Relaxed point defects in ZnO2Ag2 (P41212)

Each is one defect in a periodic cell, named by the atoms that it adds and removes. Nearby atoms may have rearranged, and its site needn't be the most stable one. Unless it was free, the lattice is the bulk crystal's, which may come from another functional.

O in place of one Ag atom (Ag31O33Zn16, charge -3), relaxed in r2SCAN:
80
Lattice="5.9574 5.9574 -7.9654 5.9574 -5.9574 -7.9654 -5.9574 5.9574 -7.9654" pbc="T T T"
O 5.3 4.439 -21.488
Zn 4.285 4.248 -19.885
Ag 7.383 2.895 -18.872
O 4.483 5.281 -18.254
O 6.603 1.418 -17.525
Ag 2.993 4.489 -16.891
Ag 6.006 4.503 -16.95
O 9.59 1.603 -16.304
O 3.772 7.495 -16.292
O 3.608 1.618 -16.236
Zn 1.638 1.717 -15.948
Zn 7.648 1.757 -15.924
Zn 1.788 7.673 -15.869
O 1.486 3.672 -15.568
O 7.474 3.721 -15.56
O 1.671 9.577 -15.454
O 0.627 0.271 -15.343
Ag 4.462 3.028 -14.894
Ag 4.472 6.006 -14.936
Ag 10.314 0.037 -14.832
Ag 3.938 0.176 -14.443
O 7.356 0.77 -14.279
O 1.47 6.592 -14.273
Zn 7.185 -1.192 -13.974
Zn 1.344 -0.953 -13.934
Zn 1.283 4.632 -13.894
O 5.265 -1.435 -13.562
O -0.704 4.504 -13.556
O 5.253 4.551 -13.583
O 2.149 0.835 -13.149
Ag 0.158 1.583 -12.977
Ag 8.888 1.507 -12.922
Ag 5.908 1.554 -12.926
Ag 2.957 7.42 -12.927
Ag -0.006 7.472 -12.927
O 8.285 -1.405 -12.36
O 2.28 -1.824 -12.343
O 2.309 4.453 -12.264
Zn 4.223 -1.74 -11.941
Zn -1.717 4.237 -11.906
Zn 4.27 4.239 -11.906
O -1.505 2.279 -11.635
O 4.668 2.395 -11.487
O -1.534 8.224 -11.539
Ag 7.421 -2.859 -11.097
Ag 1.671 -0.072 -11.049
Ag 1.642 2.874 -10.974
Ag 7.517 0.014 -10.926
Ag 7.368 2.981 -10.873
Ag 1.517 5.924 -10.912
O 4.496 -0.68 -10.311
O -1.481 5.263 -10.262
O 4.494 5.308 -10.282
Zn -1.174 1.286 -9.991
Zn 4.729 1.294 -9.946
Zn -1.329 7.232 -9.865
O 6.704 -4.32 -9.818
O 0.792 1.412 -9.622
O 6.715 1.38 -9.517
Ag 5.968 -1.515 -8.977
Ag 0.024 4.414 -8.983
Ag 3.002 -1.433 -8.943
Ag 3.041 4.515 -8.929
Ag 6.062 4.527 -8.888
Ag -2.951 4.553 -8.853
O 3.742 1.548 -8.273
Zn 1.759 1.722 -7.974
O 1.536 3.693 -7.618
Ag 4.508 -2.967 -6.953
Ag 4.577 3.025 -6.952
Ag -1.455 3.054 -6.955
Ag 4.484 0.023 -6.946
O 1.501 0.706 -6.329
Zn 1.265 -1.256 -5.938
Ag -0.003 1.529 -5.004
Ag 2.993 1.469 -4.964
O 2.272 -1.513 -4.293
O -1.496 2.256 -3.636
Ag 1.524 0.018 -2.984
Zn -1.219 1.296 -1.952

O in place of one Ag atom (Ag31O33Zn16, charge -2, atomic moments summing to 0.9 μB), loosely relaxed in r2SCAN:
80
Lattice="5.9574 5.9574 -7.9654 5.9574 -5.9574 -7.9654 -5.9574 5.9574 -7.9654" pbc="T T T"
O 5.303 4.479 -21.494
Zn 4.297 4.259 -19.882
Ag 7.396 3.001 -18.947
O 4.485 5.263 -18.23
O 6.642 1.507 -17.565
Ag 2.984 4.477 -16.866
Ag 5.992 4.472 -16.92
O 9.619 1.599 -16.293
O 3.652 1.559 -16.195
O 3.765 7.45 -16.248
Zn 7.669 1.765 -15.928
Zn 1.775 7.571 -15.879
Zn 1.648 1.683 -15.759
O 0.676 0.028 -15.618
O 1.491 3.665 -15.531
O 7.487 3.731 -15.549
O 1.618 9.476 -15.489
Ag 4.462 3.021 -14.865
Ag 4.479 5.976 -14.892
Ag 4.323 0.072 -14.804
Ag 10.369 0.077 -14.835
O 7.35 0.772 -14.286
O 1.476 6.574 -14.234
Zn 7.214 -1.194 -13.967
Zn 1.317 -1.011 -14.014
Zn 1.281 4.617 -13.856
O 1.796 1.028 -13.767
O 5.257 -1.417 -13.571
O -0.713 4.504 -13.53
O 5.26 4.528 -13.547
Ag 5.885 1.541 -12.912
Ag 8.894 1.489 -12.928
Ag 2.96 7.405 -12.907
Ag -0.005 7.464 -12.915
Ag 0.05 1.642 -12.836
O 2.286 -1.555 -12.352
O 8.294 -1.425 -12.356
O 2.307 4.472 -12.215
Zn 4.23 -1.704 -11.932
Zn 4.273 4.218 -11.874
Zn -1.736 4.27 -11.885
O -1.556 2.296 -11.56
O 4.559 2.336 -11.508
O -1.517 8.238 -11.542
Ag 7.451 -2.865 -11.065
Ag 1.622 0.012 -11.032
Ag 7.511 -0.01 -10.936
Ag 1.63 2.929 -10.912
Ag 7.419 2.935 -10.924
Ag 1.525 5.964 -10.886
O 4.505 -0.69 -10.282
O -1.482 5.284 -10.243
O 4.551 5.295 -10.25
Zn -1.195 1.265 -9.943
Zn 4.717 1.285 -9.937
Zn -1.3 7.255 -9.872
O 6.73 -4.268 -9.743
O 0.788 1.434 -9.612
O 6.714 1.388 -9.556
Ag 5.979 -1.54 -8.956
Ag 6.047 4.326 -8.961
Ag 0.017 4.446 -8.952
Ag 2.997 -1.423 -8.937
Ag -2.972 4.478 -8.882
Ag 3.049 4.552 -8.902
O 3.746 1.551 -8.256
Zn 1.767 1.728 -7.951
O 1.539 3.701 -7.615
Ag 4.494 -2.948 -6.941
Ag 4.484 0.023 -6.931
Ag -1.462 3.021 -6.939
Ag 4.554 3.029 -6.92
O 1.49 0.718 -6.309
Zn 1.269 -1.245 -5.923
Ag -0.006 1.542 -4.97
Ag 2.992 1.465 -4.944
O 2.255 -1.482 -4.26
O -1.534 2.287 -3.623
Ag 1.528 0.054 -2.922
Zn -1.173 1.309 -1.943

O in place of one Zn atom (Ag32O33Zn15, charge +2), loosely relaxed in r2SCAN:
80
Lattice="5.9574 5.9574 -7.9654 5.9574 -5.9574 -7.9654 -5.9574 5.9574 -7.9654" pbc="T T T"
O 5.243 4.464 -21.565
Zn 4.235 4.249 -19.916
Ag 7.447 2.933 -18.908
O 4.485 5.228 -18.246
Zn 4.691 7.221 -17.928
O 6.709 1.438 -17.603
Ag 5.963 4.423 -16.944
Ag 2.98 4.53 -16.912
O 1.472 1.222 -16.451
O 3.692 7.491 -16.272
O 3.819 1.508 -16.232
O 9.653 1.523 -16.246
Zn 7.669 1.708 -15.917
Zn 1.715 7.688 -15.92
O 1.477 3.922 -15.659
O 7.454 3.68 -15.609
O 1.5 9.651 -15.596
Ag 4.451 3.007 -14.964
Ag 4.462 0.034 -14.922
Ag 10.425 0.011 -14.92
Ag 4.418 5.998 -14.936
O 7.428 0.7 -14.277
O 1.477 6.741 -14.229
O 1.486 0.665 -14.078
Zn 7.199 4.68 -13.96
Zn 1.273 -1.269 -13.937
Zn 7.228 -1.271 -13.946
Zn 1.278 4.748 -13.948
O 5.238 -1.453 -13.611
O -0.706 4.531 -13.602
O 5.214 4.511 -13.635
Ag 5.958 1.536 -12.974
Ag 2.979 1.438 -12.905
Ag -0.02 1.506 -12.943
Ag 8.935 1.467 -12.95
Ag -0.017 7.516 -12.934
Ag 3.007 7.462 -12.916
O 2.282 -1.592 -12.265
O 8.215 -1.515 -12.279
O 2.255 4.431 -12.286
Zn 4.263 -1.687 -11.951
Zn -1.706 4.241 -11.959
Zn 4.231 4.241 -11.973
O -1.509 2.268 -11.617
O 4.462 2.273 -11.63
O -1.538 8.223 -11.596
Ag 1.523 -0.054 -10.956
Ag 1.445 2.946 -10.97
Ag 7.436 2.941 -10.953
Ag 1.531 5.925 -10.959
Ag 7.409 -2.968 -10.91
Ag 7.489 -0.001 -10.946
O 4.481 -0.696 -10.291
O 4.5 5.244 -10.309
O -1.481 5.258 -10.31
Zn 4.686 1.291 -9.958
Zn 4.454 7.192 -10
Zn -1.247 7.228 -9.948
O 6.69 -4.575 -9.647
O 0.715 1.43 -9.633
O 6.67 1.456 -9.616
Ag 5.97 -1.415 -8.981
Ag -0.008 4.447 -8.994
Ag 5.964 4.423 -8.975
Ag 2.995 -1.462 -8.934
Ag 2.988 4.479 -8.946
Ag -2.998 4.58 -8.937
O 3.688 1.529 -8.3
Zn 1.707 1.713 -7.979
O 1.474 3.685 -7.643
Ag 4.586 -2.953 -7
Ag -1.471 3.016 -6.994
Ag 4.497 2.993 -6.975
Ag 4.432 0.036 -6.947
O 1.49 0.706 -6.311
Ag 0.027 1.538 -5.01
Ag 2.955 1.466 -4.943
O 2.269 -1.58 -4.366
O -1.41 2.285 -3.625
Ag 1.476 -0.092 -3.069

O in place of one Zn atom (Ag32O33Zn15, charge -2), relaxed in r2SCAN:
80
Lattice="5.9574 5.9574 -7.9654 5.9574 -5.9574 -7.9654 -5.9574 5.9574 -7.9654" pbc="T T T"
Zn 7.219 4.448 -21.814
O 5.243 4.424 -21.549
Zn 4.252 4.243 -19.9
Ag 7.477 2.964 -18.896
O 4.519 5.26 -18.271
O 6.722 1.447 -17.609
Ag 5.996 4.445 -16.943
Ag 3.013 4.452 -16.942
O 9.63 1.564 -16.316
O 3.693 7.482 -16.274
O 3.907 1.51 -16.208
Zn 1.717 7.662 -15.958
Zn 7.688 1.724 -15.944
O 7.491 3.689 -15.585
O 1.533 3.854 -15.628
O 1.605 9.583 -15.534
O 0.804 0.728 -15.444
Ag 4.521 0.041 -14.905
Ag 10.399 0.029 -14.923
Ag 4.504 3.024 -14.944
Ag 4.428 5.972 -14.932
O 7.417 0.731 -14.298
O 1.417 6.691 -14.295
O 1.347 0.473 -14.093
Zn 7.259 -1.234 -13.969
Zn 1.304 4.703 -13.965
O 5.288 -1.449 -13.591
O -0.673 4.482 -13.583
O 5.257 4.515 -13.588
Ag 2.921 1.55 -13.062
Ag 8.92 1.507 -12.954
Ag 2.91 7.458 -12.999
Ag 5.95 1.56 -12.941
Ag -0.022 7.503 -12.94
Ag -0.075 1.433 -12.837
O 8.267 -1.445 -12.321
O 2.294 4.44 -12.314
O 2.312 -1.494 -12.236
Zn 4.29 -1.705 -11.944
Zn -1.686 4.269 -11.95
Zn 4.268 4.264 -11.929
O -1.553 2.305 -11.556
O 4.408 2.291 -11.618
O -1.506 8.24 -11.582
Ag 7.406 -2.933 -11.068
Ag 1.476 2.967 -10.984
Ag 1.557 5.935 -10.966
Ag 1.586 0.019 -10.923
Ag 7.497 0.022 -10.942
Ag 7.405 3.019 -10.912
O 4.515 -0.689 -10.309
O -1.444 5.289 -10.327
O 4.454 5.272 -10.297
Zn 4.683 1.281 -9.983
Zn -1.258 1.263 -9.942
Zn -1.232 7.254 -9.934
O 0.717 1.476 -9.61
O 6.647 1.492 -9.624
Ag 6.009 -1.511 -8.993
Ag 0.017 4.447 -8.997
Ag 3.042 -1.471 -8.928
Ag 3.01 4.508 -8.945
Ag -2.981 4.655 -8.907
Ag 6.082 4.695 -8.886
O 3.694 1.513 -8.322
Zn 1.727 1.718 -7.966
O 1.527 3.684 -7.632
Ag 4.649 -3.012 -7.014
Ag 4.476 0.005 -6.96
Ag -1.468 3.037 -7
Ag 4.525 2.999 -7.03
O 1.471 0.696 -6.344
Zn 1.271 -1.262 -5.981
Ag -0.052 1.53 -5.011
Ag 2.984 1.471 -4.989
O 2.298 -1.557 -4.352
O -1.638 2.293 -3.695
Ag 1.503 -0.026 -3.096
Zn -1.275 1.301 -2.026
O 0.643 1.491 -2.032

O in place of one Zn atom (Ag32O33Zn15, charge -1, atomic moments summing to 0.9 μB), loosely relaxed in r2SCAN:
80
Lattice="5.9574 5.9574 -7.9654 5.9574 -5.9574 -7.9654 -5.9574 5.9574 -7.9654" pbc="T T T"
O 5.24 4.498 -21.562
Zn 4.251 4.246 -19.901
Ag 7.477 2.979 -18.905
O 4.521 5.264 -18.27
O 6.729 1.457 -17.603
Ag 5.996 4.446 -16.946
Ag 3.011 4.461 -16.93
O 9.67 1.564 -16.295
O 3.698 7.496 -16.27
O 3.874 1.508 -16.205
Zn 1.721 7.641 -15.965
Zn 7.702 1.723 -15.942
O 7.49 3.686 -15.59
O 1.523 3.85 -15.617
O 1.532 9.588 -15.588
O 0.741 0.746 -15.448
Ag 4.513 0.041 -14.914
Ag 10.391 0.045 -14.942
Ag 4.51 3.022 -14.948
Ag 4.434 5.982 -14.931
O 7.466 0.712 -14.294
O 1.437 6.713 -14.278
O 1.36 0.487 -14.209
Zn 7.245 -1.252 -13.951
Zn 1.3 4.724 -13.962
Zn 1.256 10.356 -13.87
O 5.271 -1.434 -13.594
O -0.676 4.505 -13.567
O 5.255 4.515 -13.597
Ag 2.933 1.584 -13.066
Ag 5.964 1.544 -12.955
Ag 2.938 7.462 -12.977
Ag -0.033 1.508 -12.856
Ag 8.938 1.491 -12.939
Ag -0.014 7.506 -12.935
O 2.304 -1.465 -12.272
O 8.259 -1.484 -12.311
O 2.29 4.435 -12.308
Zn 4.288 -1.694 -11.937
Zn -1.695 4.279 -11.939
Zn 4.27 4.267 -11.938
O -1.544 2.305 -11.56
O 4.429 2.296 -11.618
O -1.493 8.246 -11.584
Ag 7.43 -2.968 -11.017
Ag 7.492 -0.006 -10.95
Ag 1.493 2.978 -10.966
Ag 1.557 5.94 -10.962
Ag 1.579 0.03 -10.944
Ag 7.429 2.976 -10.945
O 4.5 -0.681 -10.302
O -1.449 5.29 -10.311
O 4.443 5.271 -10.292
Zn 4.688 1.289 -9.976
Zn -1.257 1.266 -9.94
Zn -1.228 7.258 -9.926
O 0.726 1.48 -9.628
O 6.659 1.472 -9.636
Ag 5.999 -1.501 -8.985
Ag 0.015 4.45 -8.992
Ag 5.997 4.497 -8.978
Ag 3.026 -1.452 -8.931
Ag 2.986 4.507 -8.939
Ag -2.986 4.609 -8.925
O 3.693 1.523 -8.317
Zn 1.725 1.713 -7.967
O 1.513 3.681 -7.625
Ag 4.596 -2.954 -6.988
Ag 4.471 0.022 -6.955
Ag -1.463 3.037 -6.993
Ag 4.5 3.004 -6.998
O 1.473 0.701 -6.337
Zn 1.27 -1.259 -5.985
Ag -0.035 1.536 -5.003
Ag 2.983 1.466 -4.973
O 2.294 -1.563 -4.355
O -1.601 2.304 -3.677
Ag 1.505 -0.052 -3.076
Zn -1.238 1.297 -2.021
O 0.686 1.45 -1.95

Ag in place of one O atom (Ag33O31Zn16, charge +1), loosely relaxed in r2SCAN:
80
Lattice="5.9574 5.9574 -7.9654 5.9574 -5.9574 -7.9654 -5.9574 5.9574 -7.9654" pbc="T T T"
O 5.216 4.413 -21.521
Zn 4.195 4.207 -19.868
Ag 7.465 2.894 -18.821
O 4.548 5.289 -18.299
O 6.676 1.407 -17.515
Ag 6.006 4.488 -16.949
Ag 3.019 4.66 -16.947
O 3.741 1.637 -16.268
O 3.698 7.512 -16.313
O 9.673 1.537 -16.223
Zn 1.827 2.062 -16.051
Zn 1.727 7.568 -15.988
Zn 7.704 1.723 -15.883
O 7.475 3.697 -15.576
O 1.5 3.915 -15.641
O 1.481 9.545 -15.479
Ag 10.464 0.024 -14.884
Ag 4.421 0.069 -14.914
Ag 4.557 3.092 -14.935
Ag 4.487 6.039 -14.94
Ag 1.487 -0.014 -14.749
O 1.471 6.684 -14.266
O 7.433 0.714 -14.245
Zn 7.216 -1.256 -13.949
Zn 1.267 4.713 -13.891
O 5.239 -1.436 -13.613
O -0.71 4.575 -13.569
O 5.269 4.578 -13.577
Zn 1.077 9.639 -13.578
Ag 0.117 1.609 -13.082
Ag 2.859 1.604 -13.07
Ag 5.927 1.541 -12.963
Ag 8.958 1.469 -12.936
Ag -0.05 7.347 -12.901
Ag 2.988 7.394 -12.909
O 2.266 -1.607 -12.255
O 8.212 -1.507 -12.293
O 2.3 4.463 -12.27
Zn 4.265 -1.72 -11.955
Zn -1.721 4.256 -11.924
Zn 4.285 4.284 -11.924
O -1.48 2.298 -11.655
O 4.435 2.317 -11.644
O -1.518 8.198 -11.59
Ag 7.379 -2.954 -10.97
Ag 1.516 0.011 -11.04
Ag 7.445 0.018 -10.987
Ag 1.484 2.977 -10.956
Ag 7.41 2.981 -10.971
Ag 1.551 5.927 -10.896
O 4.418 -0.649 -10.347
O -1.492 5.255 -10.261
O 4.517 5.282 -10.262
Zn -1.245 1.308 -10.008
Zn 4.641 1.316 -10.004
Zn -1.244 7.212 -9.94
O 0.723 1.467 -9.655
O 6.687 -4.448 -9.596
O 6.633 1.49 -9.641
Ag 2.963 -1.413 -8.956
Ag 5.91 -1.404 -9.016
Ag 0.006 4.444 -8.962
Ag 5.965 4.394 -8.935
Ag -2.984 4.456 -8.905
Ag 3.012 4.528 -8.918
O 3.661 1.527 -8.335
Zn 1.689 1.716 -7.985
O 1.516 3.693 -7.63
Ag 4.508 -2.896 -6.97
Ag 4.4 0.038 -6.973
Ag -1.454 3.003 -6.975
Ag 4.415 2.969 -6.964
O 1.461 0.721 -6.331
Zn 1.286 -1.244 -5.962
Ag -0.004 1.524 -4.976
Ag 2.935 1.452 -4.946
O 2.266 -1.485 -4.293
O -1.501 2.277 -3.618
Ag 1.517 -0.003 -2.93
Zn -1.25 1.297 -1.949

Ag in place of one Zn atom (Ag33O32Zn15, charge -1), relaxed in r2SCAN:
80
Lattice="5.9574 5.9574 -7.9654 5.9574 -5.9574 -7.9654 -5.9574 5.9574 -7.9654" pbc="T T T"
Zn 7.235 4.561 -21.81
O 5.248 4.479 -21.561
Zn 4.264 4.26 -19.903
Ag 7.445 2.899 -18.862
O 4.491 5.261 -18.255
O 6.678 1.4 -17.568
Ag 5.964 4.423 -16.928
Ag 2.986 4.45 -16.92
O 9.639 1.534 -16.321
O 3.688 7.503 -16.272
O 3.764 1.513 -16.239
Ag 1.251 1.25 -15.928
Zn 7.69 1.711 -15.935
Zn 1.719 7.672 -15.93
O 1.488 3.746 -15.621
O 7.484 3.673 -15.588
O 1.517 9.619 -15.542
Ag 10.464 0.048 -14.952
Ag 4.482 0.052 -14.918
Ag 4.453 3.003 -14.934
Ag 4.426 5.979 -14.944
O 7.456 0.707 -14.293
O 1.424 6.666 -14.292
Zn 7.236 -1.252 -13.958
O 1.533 0.558 -13.961
Zn 1.289 4.68 -13.965
Zn 7.223 4.687 -13.952
O 5.266 -1.434 -13.596
O -0.689 4.507 -13.584
O 5.249 4.511 -13.611
Ag 8.95 1.478 -12.954
Ag 5.991 1.56 -12.962
Ag 2.92 7.44 -12.99
Ag -0.022 1.487 -12.875
Ag -0.027 7.483 -12.939
Ag 3.054 1.446 -12.841
O 8.27 -1.459 -12.326
O 2.283 4.427 -12.309
O 2.281 -1.597 -12.2
Zn 4.256 4.267 -11.957
Zn 4.262 -1.687 -11.949
Zn -1.694 4.267 -11.948
O -1.529 2.297 -11.583
O 4.518 2.323 -11.571
O -1.511 8.251 -11.584
Ag 7.411 -2.919 -11.05
Ag 1.472 2.961 -10.958
Ag 1.523 5.914 -10.964
Ag 1.528 -0.044 -10.905
Ag 7.513 0.016 -10.945
Ag 7.442 2.977 -10.941
O 4.502 -0.676 -10.308
O -1.48 5.28 -10.313
O 4.468 5.257 -10.302
Zn 4.58 7.24 -10.055
O 6.54 -4.448 -9.94
Zn -1.268 1.269 -9.949
Zn 4.714 1.285 -9.94
Zn -1.269 7.251 -9.931
O 0.705 1.463 -9.607
O 6.68 1.481 -9.612
Ag 5.991 -1.481 -8.989
Ag -0.002 4.448 -8.989
Ag 5.998 4.497 -8.955
Ag 3.026 -1.47 -8.932
Ag 2.993 4.505 -8.939
Ag -3.006 4.605 -8.915
O 3.693 1.526 -8.303
Zn 1.72 1.716 -7.969
O 1.507 3.682 -7.628
Ag 4.606 -2.988 -7.006
Ag 4.451 0.015 -6.953
Ag -1.472 3.041 -6.993
Ag 4.502 3.005 -6.986
O 1.481 0.693 -6.335
Ag -0.025 1.536 -5.038
Ag 2.977 1.47 -4.971
O 2.289 -1.549 -4.352
O -1.573 2.295 -3.729
Ag 1.488 -0.039 -3.072

Zn in place of one O atom (Ag32O31Zn17, charge +2), loosely relaxed in r2SCAN:
80
Lattice="5.9574 5.9574 -7.9654 5.9574 -5.9574 -7.9654 -5.9574 5.9574 -7.9654" pbc="T T T"
O 5.158 4.448 -21.496
Zn 4.136 4.207 -19.839
Ag 7.475 2.934 -18.849
O 4.528 5.286 -18.274
O 6.671 1.431 -17.537
Ag 5.999 4.478 -16.949
Ag 3.008 4.611 -16.937
O 3.693 7.552 -16.344
O 9.671 1.531 -16.224
O 3.691 1.566 -16.243
Zn 1.759 7.546 -16.003
Zn 7.692 1.717 -15.893
Zn 1.752 1.952 -15.94
O 7.478 3.696 -15.595
O 1.509 3.845 -15.621
O 1.542 9.941 -15.333
Ag 4.534 3.064 -14.955
Ag 4.481 6.05 -14.963
Ag 10.436 0.011 -14.904
Ag 4.483 0.051 -14.929
Zn 1.709 -0.175 -14.577
O 1.456 6.739 -14.277
O 7.433 0.71 -14.246
Zn 7.224 -1.264 -13.934
Zn 1.271 4.737 -13.916
O 5.238 -1.439 -13.613
O -0.704 4.579 -13.61
O 5.252 4.562 -13.615
Zn 0.944 9.557 -13.483
Ag 0.181 1.52 -13.203
Ag 2.904 1.553 -13.069
Ag 5.947 1.553 -12.962
Ag 8.968 1.453 -12.937
Ag -0.093 7.298 -12.877
Ag 2.984 7.417 -12.913
O 2.252 -1.513 -12.344
O 2.289 4.464 -12.293
O 8.156 -1.506 -12.24
Zn 4.262 -1.703 -11.952
Zn -1.703 4.225 -11.959
Zn 4.28 4.282 -11.949
O -1.394 2.263 -11.735
O 4.435 2.311 -11.656
O -1.544 8.196 -11.581
Ag 1.513 0.017 -11.021
Ag 1.463 2.969 -11.007
Ag 7.413 3.013 -10.978
Ag 7.366 -2.988 -10.924
Ag 7.43 0.058 -10.942
Ag 1.554 5.936 -10.905
O 4.438 -0.641 -10.34
O -1.439 5.243 -10.309
O 4.511 5.266 -10.285
Zn -1.243 1.31 -10.047
Zn 4.636 1.331 -9.999
Zn -1.257 7.205 -9.929
O 0.725 1.477 -9.671
O 6.626 1.584 -9.599
O 6.679 -4.498 -9.545
Ag 2.969 -1.415 -8.966
Ag 5.924 -1.427 -9.005
Ag 0.033 4.433 -8.981
Ag -2.928 4.452 -8.957
Ag 5.979 4.448 -8.922
Ag 3.011 4.506 -8.946
O 3.659 1.543 -8.332
Zn 1.68 1.722 -7.986
O 1.525 3.698 -7.625
Ag 4.497 -2.903 -6.977
Ag 4.389 0.044 -6.99
Ag -1.434 3.003 -6.984
Ag 4.405 2.983 -6.959
O 1.438 0.722 -6.333
Zn 1.275 -1.249 -5.976
Ag -0.019 1.524 -4.967
Ag 2.912 1.455 -4.952
O 2.279 -1.483 -4.313
O -1.52 2.293 -3.609
Ag 1.531 -0.004 -2.933
Zn -1.257 1.277 -1.957

Zn in place of one Ag atom (Ag31O32Zn17, charge +1), relaxed in r2SCAN:
80
Lattice="5.9574 5.9574 -7.9654 5.9574 -5.9574 -7.9654 -5.9574 5.9574 -7.9654" pbc="T T T"
O 5.282 4.553 -21.555
Zn 4.242 4.258 -19.917
Ag 7.444 2.978 -18.946
O 4.505 5.266 -18.268
Zn 4.672 7.236 -17.917
O 6.698 1.449 -17.617
Ag 5.969 4.432 -16.946
Ag 2.999 4.51 -16.922
O 3.716 1.511 -16.257
O 9.661 1.513 -16.28
O 3.671 7.483 -16.265
Zn 7.683 1.694 -15.952
Zn 1.747 1.726 -15.916
Zn 1.696 7.693 -15.945
O 1.53 3.681 -15.587
O 7.453 3.663 -15.594
O 1.52 9.673 -15.569
Ag 4.445 0.028 -14.903
Ag 10.41 0.032 -14.932
Ag 4.503 2.981 -14.942
Ag 4.434 5.97 -14.922
O 7.448 0.687 -14.298
O 1.457 6.672 -14.294
O 1.68 0.81 -14.135
Zn 1.234 4.711 -13.96
Zn 7.233 -1.277 -13.936
Zn 1.294 -1.238 -13.924
Zn 7.224 4.681 -13.947
O 5.245 -1.44 -13.592
O -0.732 4.508 -13.613
O 5.24 4.458 -13.597
Ag -0.027 1.53 -12.951
Ag 5.955 1.5 -12.972
Ag -0.011 7.49 -12.955
Zn 2.935 1.404 -12.871
Ag 8.922 1.458 -12.934
Ag 2.962 7.412 -12.942
O 8.22 -1.533 -12.274
O 2.311 -1.432 -12.274
O 2.244 4.351 -12.325
Zn 4.213 4.207 -11.97
Zn -1.724 4.257 -11.952
Zn 4.282 -1.747 -11.926
O 4.239 2.126 -11.735
O -1.533 2.287 -11.598
O -1.505 8.25 -11.606
Ag 1.438 2.931 -10.967
Ag 7.408 2.961 -10.976
Ag 1.523 5.904 -10.977
Ag 7.425 -3.023 -10.939
Ag 1.525 0.009 -10.93
Ag 7.461 -0.018 -10.945
O 4.493 -0.717 -10.292
O 4.478 5.208 -10.331
O -1.461 5.266 -10.304
Zn 4.664 1.246 -9.978
Zn -1.236 7.233 -9.963
Zn 4.705 7.185 -9.962
O 6.675 -4.532 -9.573
O 0.702 1.455 -9.613
O 6.626 1.488 -9.642
Ag 5.979 -1.525 -8.967
Ag 0.009 4.442 -8.978
Ag 5.969 4.437 -8.977
Ag 2.987 -1.471 -8.94
Ag -2.956 4.508 -8.948
Ag 2.982 4.488 -8.949
O 3.69 1.557 -8.321
Zn 1.718 1.716 -7.959
O 1.497 3.679 -7.624
Ag 4.494 -2.96 -6.985
Ag 4.433 0.041 -6.977
Ag -1.46 3 -6.973
Ag 4.513 3.025 -6.97
O 1.471 0.69 -6.321
Ag -0.005 1.505 -4.994
Ag 2.97 1.462 -4.966
O 2.257 -1.527 -4.323
O -1.511 2.249 -3.64
Ag 1.525 -0.022 -2.973
